Relaxed structures: Fm-3m HfO2(110) on F-43m ZnTe(110)

3 cells of HfO2(110) on 2 of ZnTe(110), with [1-1-2] along [001]; the film is strained by −1.4% and −1.4% in the plane and +1.4% along its normal. The learned potential PET-MAD placed the film on the substrate, for up to three pairs of terminations. DFT then relaxed up to 6 Å on each side of the interface, with the rest of the substrate held and the rest of the film rigid, and the same atoms of each slab alone.

The strained slab of Fm-3m HfO2(110) alone (33 Hf and 66 O atoms), relaxed in r2SCAN+rVV10:
99
Lattice="0 6.0853 0 -8.606 0 0 0 0 32" pbc="T T F"
O -6.53 1.21 6.936
O -2.183 1.272 6.876
O -0.793 3.239 6.935
O -5.052 3.301 6.876
O -7.92 5.329 6.875
O -3.661 5.267 6.936
Hf -0.089 1.19 7.193
Hf -2.958 3.219 7.193
Hf -5.826 5.247 7.193
Hf -2.933 0.211 8.541
Hf -5.802 2.24 8.541
Hf -0.065 4.268 8.54
O -0.827 0.147 8.769
O -5.125 0.153 8.788
O -7.995 2.182 8.788
O -3.696 2.175 8.769
O -6.565 4.204 8.769
O -2.257 4.21 8.788
O -6.206 1.668 10.588
O -0.469 3.697 10.588
O -3.337 5.725 10.588
Hf -8.479 1.496 10.736
O -1.91 1.658 10.704
Hf -2.742 3.525 10.736
O -4.779 3.687 10.704
Hf -5.611 5.553 10.736
O -7.647 5.715 10.704
O -4.914 0.453 12.456
Hf -2.757 0.462 12.457
O -0.598 0.47 12.456
O -7.783 2.481 12.456
Hf -5.625 2.49 12.457
O -3.467 2.498 12.456
Hf -8.494 4.519 12.457
O -6.336 4.527 12.456
O -2.046 4.51 12.456
Hf -8.494 1.476 14.263
O -6.336 1.484 14.263
O -2.046 1.467 14.262
O -4.914 3.496 14.262
Hf -2.757 3.505 14.263
O -0.598 3.513 14.263
O -7.783 5.524 14.262
Hf -5.625 5.533 14.263
O -3.467 5.541 14.263
O -4.914 0.453 16.069
Hf -2.757 0.462 16.069
O -0.598 0.47 16.069
O -7.783 2.481 16.069
Hf -5.625 2.49 16.069
O -3.467 2.498 16.069
Hf -8.494 4.519 16.069
O -6.336 4.527 16.069
O -2.046 4.51 16.069
Hf -8.494 1.476 17.876
O -6.336 1.484 17.875
O -2.046 1.467 17.875
O -4.914 3.496 17.875
Hf -2.757 3.505 17.876
O -0.598 3.513 17.875
O -7.783 5.524 17.875
Hf -5.625 5.533 17.876
O -3.467 5.541 17.875
O -4.914 0.453 19.682
Hf -2.757 0.462 19.682
O -0.598 0.47 19.682
O -7.783 2.481 19.682
Hf -5.625 2.49 19.682
O -3.467 2.498 19.682
Hf -8.494 4.519 19.682
O -6.336 4.527 19.682
O -2.046 4.51 19.682
Hf -8.495 1.479 21.42
Hf -2.757 3.508 21.42
Hf -5.626 5.536 21.42
O -6.326 1.496 21.492
O -2.036 1.48 21.489
O -4.904 3.509 21.489
O -0.589 3.525 21.492
O -7.773 5.537 21.489
O -3.458 5.553 21.492
O -4.916 0.448 23.29
O -0.612 0.449 23.293
O -7.785 2.476 23.29
O -3.481 2.478 23.293
O -6.349 4.506 23.293
O -2.048 4.505 23.29
Hf -2.76 0.455 23.461
Hf -5.628 2.483 23.461
Hf -8.497 4.511 23.461
Hf -8.5 1.468 24.886
Hf -2.763 3.497 24.886
Hf -5.631 5.525 24.886
O -6.363 1.446 25.14
O -2.021 1.498 25.148
O -4.89 3.526 25.148
O -0.625 3.474 25.14
O -3.494 5.503 25.14
O -7.759 5.555 25.148
